Relaxed surfaces of Sc4GeS2 (Cmcm)

Miller indices refer to the conventional cell with roughly a = 3.7 Å, b = 12.0 Å, c = 12.2 Å. A slab's termination, or an adsorbate's site, needn't be the most stable one. Unless it was free, the lattice is the bulk crystal's, which may come from another functional.

A (130) slab with S4Sc8 beyond the crystal's formula (14 Ge, 32 S and 64 Sc atoms), relaxed in r2SCAN:
110
Lattice="12.1774 0 0 0 16.3868 0 0 0 24.9154" pbc="T T F"
Ge 9.133 6.173 7.396
Sc 9.133 3.509 7.676
Sc 9.133 11.873 7.803
S 6.759 2.739 7.936
S 11.507 2.739 7.936
S 6.796 10.957 7.961
S 11.47 10.957 7.961
Sc 7.593 0.3 8.098
Sc 10.673 0.3 8.098
Sc 7.621 8.432 8.069
Sc 10.645 8.432 8.069
S 0.805 7.625 8.448
S 5.283 7.625 8.448
S 0.827 15.805 8.436
S 5.262 15.805 8.436
Sc 6.102 5.176 8.492
Sc 12.164 5.176 8.492
Sc 0.242 13.3 8.608
Sc 5.847 13.3 8.608
Sc 1.442 1.876 9.022
Sc 4.647 1.876 9.022
Ge 3.044 4.171 8.989
Sc 1.419 10.063 9.023
Sc 4.669 10.063 9.023
Ge 3.044 12.366 9.045
Sc 3.044 6.895 9.35
Sc 3.044 15.128 9.428
Sc 9.133 14.036 10.045
Sc 9.133 5.885 10.145
Ge 9.133 0.339 10.288
Ge 9.133 8.605 10.314
Sc 7.573 2.756 10.514
Sc 10.693 2.756 10.514
Sc 7.585 10.98 10.55
Sc 10.681 10.98 10.55
S 6.818 5.213 10.865
S 11.448 5.213 10.865
S 6.834 13.419 10.901
S 11.433 13.419 10.901
Sc 6.129 7.672 11.023
Sc 12.137 7.672 11.023
Sc 6.102 15.869 11.021
Sc 12.164 15.869 11.021
S 0.706 1.924 11.419
S 5.383 1.924 11.419
S 0.702 10.108 11.418
S 5.387 10.108 11.418
Sc 1.502 4.368 11.549
Sc 4.587 4.368 11.549
Sc 1.494 12.555 11.595
Sc 4.595 12.555 11.595
Sc 3.044 1.181 11.927
Sc 3.044 9.372 11.926
Ge 3.044 6.663 11.999
Ge 3.044 14.859 12.07
Ge 9.133 3.002 12.845
Ge 9.133 11.198 12.916
Sc 9.133 0.294 12.989
Sc 9.133 8.489 12.989
Sc 7.582 5.306 13.321
Sc 10.684 5.306 13.321
Sc 7.591 13.493 13.367
Sc 10.675 13.493 13.367
S 6.791 7.754 13.497
S 11.476 7.754 13.497
S 6.795 15.937 13.496
S 11.471 15.937 13.496
Sc 0.013 1.992 13.895
Sc 6.076 1.992 13.895
Sc 0.04 10.189 13.892
Sc 6.048 10.189 13.892
S 0.745 4.442 14.015
S 5.344 4.442 14.015
S 0.73 12.649 14.051
S 5.359 12.649 14.051
Sc 1.497 6.881 14.365
Sc 4.592 6.881 14.365
Sc 1.484 15.105 14.401
Sc 4.604 15.105 14.401
Ge 3.044 1.135 14.627
Ge 3.044 9.256 14.601
Sc 3.044 11.976 14.77
Sc 3.044 3.826 14.87
Sc 9.133 2.733 15.488
Sc 9.133 10.966 15.566
Ge 9.133 5.495 15.87
Sc 7.508 7.798 15.892
Sc 10.758 7.798 15.892
Ge 9.133 13.69 15.926
Sc 7.531 15.985 15.893
Sc 10.736 15.985 15.893
Sc 6.331 4.561 16.308
Sc 11.935 4.561 16.308
Sc 0.014 12.685 16.423
Sc 6.075 12.685 16.423
S 6.916 2.057 16.479
S 11.351 2.057 16.479
S 6.894 10.236 16.467
S 11.372 10.236 16.467
Sc 1.504 1.174 16.817
Sc 4.585 1.174 16.817
Sc 1.532 9.429 16.846
Sc 4.556 9.429 16.846
S 0.707 6.904 16.955
S 5.381 6.904 16.955
S 0.67 15.122 16.979
S 5.418 15.122 16.979
Sc 3.044 5.988 17.112
Sc 3.044 14.353 17.24
Ge 3.044 11.688 17.52

A (130) slab with S4Sc8 beyond the crystal's formula (6 Ge, 16 S and 32 Sc atoms), relaxed in r2SCAN:
54
Lattice="8.1934 0 0 0 12.1774 0 0 0 24.9154" pbc="T T F"
Sc 4.661 9.133 7.751
S 5.386 6.734 7.95
S 5.386 11.532 7.95
Sc 7.811 7.586 8.072
Sc 7.811 10.681 8.072
S 0.559 0.823 8.414
S 0.559 5.266 8.414
Sc 3.064 0.283 8.585
Sc 3.064 5.805 8.585
Ge 3.992 3.044 9.049
Sc 6.317 1.439 9.054
Sc 6.317 4.65 9.054
Sc 1.226 3.044 9.422
Sc 2.352 9.133 9.992
Ge 7.847 9.133 10.261
Sc 5.418 7.57 10.52
Sc 5.418 10.696 10.52
S 2.969 6.831 10.858
S 2.969 11.435 10.858
Sc 0.507 6.12 10.999
Sc 0.507 12.146 10.999
S 6.264 0.704 11.446
S 6.264 5.385 11.446
Sc 3.811 1.489 11.601
Sc 3.811 4.6 11.601
Sc 7.004 3.044 11.951
Ge 1.515 3.044 12.059
Ge 5.204 9.133 12.857
Sc 7.908 9.133 12.964
Sc 2.908 7.578 13.315
Sc 2.908 10.689 13.315
S 0.455 6.793 13.47
S 0.455 11.473 13.47
Sc 6.212 0.032 13.916
Sc 6.212 6.057 13.916
S 3.75 0.743 14.058
S 3.75 5.346 14.058
Sc 1.301 1.481 14.396
Sc 1.301 4.607 14.396
Ge 7.066 3.044 14.654
Sc 4.367 3.044 14.923
Sc 5.493 9.133 15.494
Sc 0.402 7.528 15.861
Ge 2.727 9.133 15.867
Sc 0.402 10.738 15.861
Sc 3.655 6.372 16.33
Sc 3.655 11.894 16.33
S 6.16 6.911 16.501
S 6.16 11.355 16.501
Sc 7.101 1.497 16.844
Sc 7.101 4.592 16.844
S 1.333 0.646 16.965
S 1.333 5.443 16.965
Sc 2.058 3.044 17.164

A (130) slab with S10Sc16 beyond the crystal's formula (12 Ge, 34 S and 64 Sc atoms), relaxed in r2SCAN:
110
Lattice="12.1774 0 0 0 16.3868 0 0 0 29.0385" pbc="T T F"
S 9.132 11.92 8.322
Sc 9.132 14.159 9.668
Sc 9.133 6.08 9.815
S 6.733 5.369 10.018
S 11.533 5.369 10.018
Sc 7.528 11.146 10.03
Sc 10.738 11.144 10.029
Sc 7.584 2.946 10.125
Sc 10.682 2.947 10.124
S 6.69 13.591 10.086
S 11.575 13.591 10.086
S 0.825 2.011 10.474
S 5.263 2.011 10.475
S 0.847 10.192 10.48
S 5.241 10.191 10.479
Sc 0.298 7.687 10.644
Sc 5.789 7.686 10.645
Sc 0.314 15.898 10.657
Sc 5.774 15.898 10.657
Sc 1.44 4.435 11.122
Sc 4.648 4.435 11.122
Ge 3.044 6.759 11.122
Sc 1.463 12.624 11.145
Sc 4.624 12.624 11.145
Ge 3.044 14.962 11.121
Sc 3.044 1.346 11.49
Sc 3.044 9.516 11.506
Sc 9.133 0.206 12.031
Sc 9.133 8.392 12.091
Ge 9.133 11.103 12.23
Ge 9.134 2.9 12.317
Sc 7.567 5.329 12.586
Sc 10.699 5.33 12.585
Sc 7.575 13.524 12.575
Sc 10.69 13.523 12.574
S 6.82 7.78 12.914
S 11.446 7.779 12.914
S 6.837 15.973 12.913
S 11.429 15.973 12.913
Sc 6.12 2.051 13.057
Sc 12.143 2.052 13.056
Sc 6.091 10.235 13.068
Sc 12.173 10.236 13.066
S 0.705 4.485 13.512
S 5.383 4.485 13.512
S 0.7 12.679 13.515
S 5.388 12.679 13.515
Sc 1.496 6.938 13.665
Sc 4.594 6.938 13.666
Sc 1.491 15.131 13.675
Sc 4.598 15.131 13.675
Sc 3.044 3.746 14.018
Ge 3.045 1.041 14.124
Ge 3.045 9.242 14.136
Sc 3.044 11.954 14.08
Ge 9.132 5.537 14.914
Ge 9.132 13.723 14.903
Sc 9.133 2.832 15.021
Sc 9.134 11.011 14.958
Sc 7.579 7.833 15.364
Sc 10.687 7.833 15.364
Sc 7.584 16.026 15.373
Sc 10.682 16.026 15.373
S 6.794 2.092 15.526
S 11.473 2.092 15.527
S 6.79 10.286 15.524
S 11.477 10.286 15.524
Sc 0.034 4.525 15.982
Sc 6.058 4.527 15.981
Sc 0.005 12.729 15.972
Sc 6.086 12.729 15.97
S 0.749 6.992 16.125
S 5.341 6.991 16.125
S 0.731 15.185 16.124
S 5.357 15.185 16.125
Sc 1.479 1.248 16.453
Sc 4.611 1.248 16.453
Sc 1.487 9.441 16.464
Sc 4.602 9.441 16.464
Ge 3.043 3.677 16.722
Ge 3.044 11.861 16.808
Sc 3.044 14.572 16.947
Sc 3.045 6.372 17.007
Sc 9.134 5.232 17.549
Sc 9.133 13.448 17.532
Sc 7.53 2.143 17.917
Sc 10.737 2.143 17.917
Ge 9.134 8.002 17.918
Sc 7.553 10.34 17.894
Sc 10.714 10.34 17.894
Ge 9.133 16.205 17.916
Sc 6.403 7.066 18.382
Sc 11.864 7.066 18.382
Sc 6.388 15.278 18.394
Sc 11.88 15.277 18.395
S 6.914 4.566 18.564
S 11.352 4.566 18.565
S 6.936 12.773 18.559
S 11.33 12.772 18.559
Sc 1.496 3.631 18.915
Sc 4.593 3.631 18.913
S 0.644 1.208 19.021
S 5.445 1.208 19.02
S 0.603 9.374 18.953
S 5.487 9.374 18.952
Sc 1.44 11.82 19.01
Sc 4.649 11.819 19.009
Sc 3.045 0.497 19.224
Sc 3.045 8.806 19.371
S 3.045 11.045 20.716

A (130) slab with S6Sc8 beyond the crystal's formula (14 Ge, 34 S and 64 Sc atoms), relaxed in r2SCAN:
112
Lattice="12.1774 0 0 0 16.3868 0 0 0 29.0385" pbc="T T F"
S 9.146 12.153 8.29
Ge 8.868 8.632 9.514
Sc 9.147 6.017 9.748
Sc 9.141 14.232 9.718
Sc 10.627 11.023 9.945
Sc 7.588 11.072 9.936
S 6.757 5.299 10.007
S 11.528 5.289 10.003
Sc 7.584 2.868 10.15
S 6.714 13.605 10.127
S 11.551 13.558 10.142
Sc 10.675 2.851 10.157
S 0.831 1.974 10.497
S 5.253 2.009 10.504
Sc 6.301 7.81 10.45
S 0.795 10.169 10.477
S 5.282 10.195 10.499
Sc 0.217 7.655 10.579
Sc 0.31 15.868 10.693
Sc 5.775 15.898 10.709
Sc 1.441 4.41 11.101
Sc 4.632 4.462 11.082
Ge 2.961 6.731 11.061
Sc 1.459 12.608 11.143
Sc 4.637 12.626 11.138
Ge 3.039 14.943 11.143
Sc 3.049 9.464 11.402
Sc 3.046 1.328 11.506
Sc 9.129 0.207 12.105
Sc 9.144 8.444 12.199
Ge 9.125 2.89 12.339
Ge 9.117 11.186 12.253
Sc 7.586 5.307 12.584
Sc 10.704 5.299 12.584
Sc 7.583 13.538 12.623
Sc 10.682 13.532 12.632
S 6.815 7.776 12.889
S 11.463 7.764 12.884
S 6.835 15.976 12.975
S 11.432 15.974 12.951
Sc 0.011 2.031 13.092
Sc 6.104 2.049 13.091
Sc 0.047 10.206 13.084
Sc 6.147 10.248 13.067
S 0.711 4.473 13.492
S 5.384 4.494 13.47
S 0.702 12.662 13.509
S 5.385 12.666 13.504
Sc 1.5 6.915 13.623
Sc 4.581 6.934 13.591
Sc 1.487 15.108 13.697
Sc 4.592 15.112 13.688
Sc 3.051 3.745 14.001
Ge 3.027 9.224 14.05
Ge 3.033 1.037 14.14
Sc 3.045 11.926 14.074
Ge 9.144 5.541 14.899
Sc 9.126 2.833 15.038
Sc 9.132 11.038 14.964
Ge 9.15 13.74 14.989
Sc 10.69 7.856 15.342
Sc 7.585 7.853 15.351
Sc 7.597 16.03 15.447
Sc 10.677 16.049 15.415
S 11.466 2.104 15.546
S 6.793 10.299 15.534
S 11.476 10.303 15.53
S 6.793 2.084 15.568
Sc 6.074 4.529 15.948
Sc 12.167 4.546 15.947
Sc 6.031 12.716 15.972
Sc 12.131 12.758 15.954
S 0.745 6.991 16.088
S 5.342 6.988 16.064
S 5.362 15.189 16.15
S 0.714 15.2 16.155
Sc 1.495 9.432 16.406
Sc 4.594 9.426 16.416
Sc 1.473 1.278 16.454
Sc 4.591 1.271 16.455
Ge 3.052 3.688 16.699
Ge 3.06 11.778 16.785
Sc 3.033 14.521 16.84
Sc 3.049 6.371 16.933
Sc 9.131 5.25 17.532
Sc 9.129 13.5 17.637
Sc 10.737 2.167 17.938
Ge 9.139 8.022 17.896
Sc 7.54 10.338 17.9
Sc 10.719 10.356 17.896
Sc 7.545 2.116 17.956
Ge 9.217 16.234 17.978
Sc 6.403 7.066 18.329
Sc 11.867 7.096 18.346
S 6.925 4.569 18.534
S 11.347 4.603 18.542
S 6.895 12.769 18.54
Sc 11.96 15.309 18.46
S 11.383 12.795 18.562
Sc 5.877 15.154 18.588
Sc 1.503 3.727 18.881
Sc 4.594 3.71 18.889
S 0.627 9.407 18.897
S 5.464 9.36 18.912
S 0.649 1.288 19.036
S 5.421 1.279 19.032
Sc 1.55 11.941 19.094
Sc 4.589 11.892 19.103
Sc 3.03 0.561 19.29
Sc 3.037 8.732 19.321
Ge 3.309 14.332 19.525
S 3.031 10.812 20.748

A (130) slab with S4Sc8 beyond the crystal's formula (14 Ge, 32 S and 64 Sc atoms), relaxed in r2SCAN:
110
Lattice="12.1774 0 0 0 16.3868 0 0 0 24.9154" pbc="T T F"
Ge 9.133 14.371 7.377
Ge 9.133 6.139 7.503
Sc 9.133 11.745 7.711
Sc 9.133 3.466 7.765
S 6.745 2.734 7.915
S 11.521 2.734 7.915
S 6.784 10.913 7.938
S 11.482 10.913 7.938
Sc 7.61 0.214 8.054
Sc 10.657 0.214 8.054
Sc 7.635 8.445 8.134
Sc 10.631 8.445 8.134
Sc 6.528 5.27 8.442
Sc 11.738 5.27 8.442
S 0.785 7.553 8.447
S 5.304 7.553 8.447
S 0.809 15.779 8.439
S 5.28 15.779 8.439
Sc 0 13.34 8.497
Sc 6.088 13.34 8.497
Sc 1.405 1.781 9.048
Sc 4.684 1.781 9.048
Sc 1.429 10.03 8.991
Sc 4.66 10.03 8.991
Ge 3.044 12.334 8.988
Sc 3.044 6.999 9.382
Sc 3.044 15.072 9.382
Sc 9.133 14.089 10.13
Ge 9.133 0.414 10.299
Sc 9.133 5.842 10.288
Ge 9.133 8.588 10.377
Sc 7.556 2.756 10.532
Sc 10.71 2.756 10.532
Sc 7.583 10.961 10.538
Sc 10.683 10.961 10.538
S 6.802 5.21 10.927
S 11.465 5.21 10.927
S 6.825 13.41 10.872
S 11.441 13.41 10.872
Sc 6.194 7.682 11.017
Sc 12.072 7.682 11.017
Sc 6.14 15.872 11.006
Sc 12.126 15.872 11.006
S 0.701 1.907 11.435
S 5.388 1.907 11.435
S 0.702 10.098 11.394
S 5.386 10.098 11.394
Sc 1.495 12.531 11.517
Sc 4.594 12.531 11.517
Sc 1.494 4.319 11.61
Sc 4.594 4.319 11.61
Sc 3.044 1.16 11.927
Sc 3.044 9.332 11.855
Ge 3.044 6.609 11.984
Ge 3.044 14.807 12.05
Ge 9.133 3.054 12.865
Ge 9.133 11.252 12.932
Sc 9.133 0.314 12.988
Sc 9.133 8.529 13.061
Sc 7.583 13.542 13.305
Sc 10.683 13.542 13.305
Sc 7.584 5.33 13.398
Sc 10.682 5.33 13.398
S 6.791 7.763 13.521
S 11.475 7.763 13.521
S 6.79 15.954 13.48
S 11.476 15.954 13.48
Sc 0.051 1.989 13.909
Sc 6.037 1.989 13.909
Sc 0.105 10.179 13.898
Sc 5.983 10.179 13.898
S 0.737 4.451 14.043
S 5.352 4.451 14.043
S 0.713 12.652 13.988
S 5.376 12.652 13.988
Sc 1.495 6.9 14.377
Sc 4.594 6.9 14.377
Sc 1.468 15.105 14.383
Sc 4.621 15.105 14.383
Ge 3.044 9.273 14.538
Ge 3.044 1.06 14.616
Sc 3.044 12.019 14.628
Sc 3.044 3.772 14.785
Sc 9.133 2.789 15.533
Sc 9.133 10.862 15.533
Ge 9.133 5.527 15.927
Sc 7.518 7.831 15.924
Sc 10.749 7.831 15.924
Sc 7.493 16.08 15.867
Sc 10.773 16.08 15.867
Sc 0 4.522 16.418
Sc 6.089 4.522 16.418
S 6.897 2.082 16.476
S 11.369 2.082 16.476
S 6.873 10.308 16.468
S 11.393 10.308 16.468
Sc 0.439 12.591 16.474
Sc 5.649 12.591 16.474
Sc 1.546 9.416 16.781
Sc 4.542 9.416 16.781
Sc 1.521 1.26 16.862
Sc 4.568 1.26 16.862
S 0.695 6.948 16.978
S 5.393 6.948 16.978
S 0.657 15.127 17.001
S 5.432 15.127 17.001
Sc 3.044 6.116 17.205
Sc 3.044 14.395 17.151
Ge 3.044 11.722 17.412
Ge 3.044 3.49 17.539

A (130) slab with S4Sc6 beyond the crystal's formula (14 Ge, 32 S and 62 Sc atoms), relaxed in r2SCAN:
108
Lattice="8.1934 0 0 0 24.3549 0 0 0 24.9154" pbc="T T F"
Ge 2.022 9.17 7.44
Sc 4.647 9.101 7.745
S 5.394 18.931 7.935
S 5.474 6.77 8.007
S 5.453 11.451 7.958
S 5.399 23.717 8.005
Sc 7.984 7.622 8.112
Sc 7.951 10.617 8.091
Sc 7.791 19.669 8.074
Sc 7.796 22.968 8.171
S 0.596 17.394 8.344
S 0.596 0.892 8.422
S 0.576 5.299 8.517
Sc 2.987 12.053 8.5
S 0.562 12.944 8.451
Sc 3.147 17.844 8.512
Sc 3.142 0.443 8.593
Sc 3.042 6.045 8.597
Sc 6.31 13.574 9.002
Ge 4.024 15.194 8.971
Sc 6.323 16.797 8.977
Sc 6.324 1.478 9.073
Ge 4.022 3.097 9.091
Sc 6.327 4.682 9.102
Sc 1.276 15.17 9.344
Sc 1.263 3.092 9.463
Sc 2.299 9.114 10.203
Ge 7.739 21.249 10.203
Sc 2.2 21.334 10.222
Ge 7.782 9.132 10.35
Sc 5.399 19.7 10.459
Sc 5.401 22.928 10.517
Sc 5.416 7.578 10.608
Sc 5.414 10.667 10.565
S 2.957 19.007 10.739
S 2.957 23.639 10.806
S 2.972 11.426 10.906
S 2.979 6.813 10.951
Sc 0.517 12.124 11.034
Sc 0.516 18.238 10.952
Sc 0.557 0.163 11.06
Sc 0.538 6.077 11.108
S 6.273 12.87 11.397
S 6.27 17.537 11.36
S 6.27 0.716 11.453
S 6.275 5.405 11.494
Sc 3.832 13.669 11.533
Sc 3.833 16.771 11.512
Sc 3.841 1.497 11.637
Sc 3.84 4.595 11.679
Sc 7.018 15.209 11.889
Sc 6.974 3.057 11.992
Ge 1.538 15.209 11.983
Ge 1.507 3.049 12.111
Ge 5.212 21.306 12.804
Ge 5.181 9.146 12.932
Sc 7.938 21.298 12.923
Sc 7.894 9.146 13.026
Sc 2.879 19.76 13.237
Sc 2.878 22.858 13.278
Sc 2.886 7.584 13.403
Sc 2.887 10.685 13.382
S 0.444 18.95 13.422
S 0.446 11.485 13.519
S 0.449 23.638 13.462
S 0.449 6.817 13.555
Sc 6.181 18.278 13.807
Sc 6.202 12.23 13.882
Sc 6.162 24.192 13.856
Sc 6.203 6.117 13.963
S 3.747 12.928 14.01
S 3.74 17.541 13.965
S 3.762 0.716 14.11
S 3.762 5.347 14.176
Sc 1.305 13.688 14.35
Sc 1.303 16.776 14.307
Sc 1.318 1.427 14.399
Sc 1.32 4.654 14.456
Ge 7.131 15.222 14.565
Sc 4.519 3.021 14.693
Ge 7.173 3.106 14.712
Sc 4.42 15.241 14.712
Sc 5.456 21.263 15.452
Sc 5.443 9.185 15.572
Sc 0.392 19.673 15.814
Ge 2.697 21.257 15.824
Sc 0.395 22.877 15.842
Sc 0.396 7.557 15.938
Ge 2.695 9.16 15.944
Sc 0.409 10.781 15.914
Sc 3.677 18.31 16.319
Sc 3.577 23.912 16.322
Sc 3.572 6.511 16.403
Sc 3.732 12.302 16.415
S 6.143 19.056 16.398
S 6.157 11.411 16.465
S 6.123 23.463 16.493
S 6.123 6.961 16.571
Sc 7.116 1.387 16.744
Sc 7.121 4.686 16.842
Sc 6.962 13.738 16.824
Sc 6.928 16.733 16.803
S 1.32 0.637 16.91
S 1.245 17.584 16.909
S 1.325 5.424 16.98
S 1.266 12.904 16.958
Sc 2.072 15.254 17.17
Ge 4.697 15.185 17.476

A (130) slab with S4Sc6 beyond the crystal's formula (14 Ge, 32 S and 62 Sc atoms), relaxed in r2SCAN:
108
Lattice="12.1774 0 0 0 16.3868 0 0 0 24.9154" pbc="T T F"
Ge 9.133 14.439 7.388
Sc 9.133 11.774 7.677
S 6.752 10.998 7.946
S 11.515 10.998 7.946
S 6.796 2.748 7.998
S 11.47 2.748 7.998
Sc 7.561 0.252 8.098
Sc 10.705 0.252 8.098
Sc 7.597 8.601 8.125
Sc 10.669 8.601 8.125
S 0.798 7.603 8.413
S 5.291 7.603 8.413
Sc 0.042 13.393 8.529
Sc 6.047 13.393 8.529
S 0.834 15.825 8.467
S 5.255 15.825 8.467
Sc 0.349 5.035 8.578
Sc 5.74 5.035 8.578
Sc 1.435 1.881 9.047
Sc 4.654 1.881 9.047
Ge 3.044 4.192 9.023
Sc 1.438 10.079 9.015
Sc 4.651 10.079 9.015
Ge 3.044 12.366 9.014
Sc 3.044 6.969 9.397
Sc 3.044 15.093 9.404
Sc 9.133 14.103 10.143
Ge 9.133 0.44 10.295
Sc 9.133 5.944 10.314
Ge 9.133 8.582 10.303
Sc 7.553 2.769 10.513
Sc 10.713 2.769 10.513
Sc 7.574 10.988 10.529
Sc 10.692 10.988 10.529
S 6.82 5.218 10.837
S 11.446 5.218 10.837
S 6.821 13.425 10.881
S 11.445 13.425 10.881
Sc 0.035 7.667 11.032
Sc 6.054 7.667 11.032
Sc 0.02 15.858 11.048
Sc 6.069 15.858 11.048
S 0.708 1.918 11.424
S 5.381 1.918 11.424
S 0.696 10.124 11.415
S 5.393 10.124 11.415
Sc 1.495 4.359 11.588
Sc 4.594 4.359 11.588
Sc 1.5 12.549 11.575
Sc 4.589 12.549 11.575
Sc 3.044 1.17 11.933
Sc 3.044 9.42 11.925
Ge 3.044 6.687 12.041
Ge 3.044 14.843 12.055
Ge 9.133 3.019 12.86
Ge 9.133 11.174 12.875
Sc 9.133 0.305 12.982
Sc 9.133 8.441 12.991
Sc 7.589 5.312 13.34
Sc 10.677 5.312 13.34
Sc 7.584 13.502 13.328
Sc 10.682 13.502 13.328
S 6.785 7.737 13.5
S 11.482 7.737 13.5
S 6.797 15.943 13.492
S 11.469 15.943 13.492
Sc 6.109 2.003 13.868
Sc 12.157 2.003 13.868
Sc 6.123 10.194 13.883
Sc 12.143 10.194 13.883
S 0.732 4.436 14.035
S 5.357 4.436 14.035
S 0.731 12.643 14.078
S 5.358 12.643 14.078
Sc 1.486 6.873 14.386
Sc 4.603 6.873 14.386
Sc 1.464 15.092 14.403
Sc 4.625 15.092 14.403
Ge 3.044 1.034 14.621
Ge 3.044 9.279 14.613
Sc 3.044 11.917 14.602
Sc 3.044 3.758 14.772
Sc 9.133 2.768 15.511
Sc 9.133 10.893 15.519
Ge 9.133 5.495 15.902
Sc 7.526 7.782 15.9
Sc 10.74 7.782 15.9
Ge 9.133 13.669 15.892
Sc 7.523 15.98 15.868
Sc 10.743 15.98 15.868
Sc 6.438 12.826 16.338
Sc 11.829 12.826 16.338
S 6.923 2.037 16.448
S 11.343 2.037 16.448
Sc 6.13 4.469 16.387
Sc 12.136 4.469 16.387
S 6.886 10.258 16.502
S 11.38 10.258 16.502
Sc 1.473 1.222 16.817
Sc 4.616 1.222 16.817
Sc 1.509 9.26 16.79
Sc 4.58 9.26 16.79
S 0.708 15.113 16.917
S 5.381 15.113 16.917
S 0.663 6.863 16.97
S 5.426 6.863 16.97
Sc 3.044 6.087 17.238
Ge 3.044 3.422 17.528

A (130) slab with S8Sc16 beyond the crystal's formula (12 Ge, 32 S and 64 Sc atoms), relaxed in r2SCAN:
108
Lattice="12.1774 0 0 0 16.3868 0 0 0 24.9154" pbc="T T F"
Ge 9.133 6.156 7.475
Sc 9.133 3.445 7.709
Sc 9.133 11.837 7.782
S 6.714 2.777 7.901
S 11.552 2.777 7.901
S 6.779 10.968 7.945
S 11.487 10.968 7.945
Sc 7.579 0.333 8.073
Sc 10.687 0.333 8.073
Sc 7.636 8.495 8.11
Sc 10.63 8.495 8.11
Sc 6.536 5.305 8.407
Sc 11.73 5.305 8.407
S 0.781 7.578 8.429
S 5.308 7.578 8.429
S 0.821 15.786 8.418
S 5.268 15.786 8.418
Sc 0.258 13.29 8.589
Sc 5.831 13.29 8.589
Sc 1.422 10.032 9.014
Sc 4.667 10.032 9.014
Ge 3.044 12.364 9.046
Sc 1.412 1.793 9.068
Sc 4.677 1.793 9.068
Sc 3.044 7.02 9.367
Sc 3.044 15.137 9.447
Sc 9.133 14.043 9.991
Ge 9.133 0.34 10.265
Sc 9.133 5.856 10.252
Ge 9.133 8.605 10.359
Sc 7.549 2.751 10.494
Sc 10.717 2.751 10.494
Sc 7.581 10.982 10.537
Sc 10.685 10.982 10.537
S 6.797 5.213 10.889
S 11.469 5.213 10.889
S 6.838 13.423 10.875
S 11.428 13.423 10.875
Sc 6.209 7.695 10.997
Sc 12.057 7.695 10.997
Sc 6.133 15.88 10.988
Sc 12.133 15.88 10.988
S 0.7 10.102 11.416
S 5.389 10.102 11.416
S 0.696 1.919 11.453
S 5.393 1.919 11.453
Sc 1.488 4.334 11.612
Sc 4.601 4.334 11.612
Sc 1.485 12.544 11.567
Sc 4.604 12.544 11.567
Sc 3.044 1.178 11.934
Sc 3.044 9.335 11.871
Ge 3.044 6.614 11.969
Ge 3.044 14.827 12.109
Ge 9.133 3.034 12.806
Ge 9.133 11.247 12.947
Sc 9.133 0.296 12.982
Sc 9.133 8.526 13.045
Sc 7.573 5.318 13.348
Sc 10.693 5.318 13.348
Sc 7.576 13.527 13.303
Sc 10.69 13.527 13.303
S 6.789 7.759 13.499
S 11.477 7.759 13.499
S 6.785 15.942 13.462
S 11.481 15.942 13.462
Sc 0.044 1.981 13.927
Sc 6.044 1.981 13.927
Sc 0.121 10.166 13.919
Sc 5.968 10.166 13.919
S 0.75 4.438 14.041
S 5.339 4.438 14.041
S 0.709 12.648 14.026
S 5.38 12.648 14.026
Sc 1.492 6.879 14.378
Sc 4.597 6.879 14.378
Sc 1.461 15.11 14.421
Sc 4.628 15.11 14.421
Ge 3.044 1.134 14.65
Ge 3.044 9.257 14.556
Sc 3.044 12.006 14.663
Sc 3.044 3.818 14.924
Sc 9.133 2.724 15.469
Sc 9.133 10.842 15.548
Sc 7.501 16.068 15.847
Sc 10.765 16.068 15.847
Ge 9.133 5.498 15.87
Sc 7.51 7.829 15.902
Sc 10.756 7.829 15.902
Sc 6.347 4.571 16.326
Sc 11.919 4.571 16.326
S 6.909 2.075 16.498
S 11.357 2.075 16.498
S 6.87 10.283 16.487
S 11.397 10.283 16.487
Sc 0.447 12.556 16.509
Sc 5.641 12.556 16.509
Sc 1.491 1.142 16.843
Sc 4.598 1.142 16.843
Sc 1.547 9.366 16.806
Sc 4.541 9.366 16.806
S 0.69 6.893 16.97
S 5.399 6.893 16.97
S 0.625 15.084 17.015
S 5.464 15.084 17.015
Sc 3.044 6.024 17.133
Sc 3.044 14.416 17.207
Ge 3.044 11.705 17.44
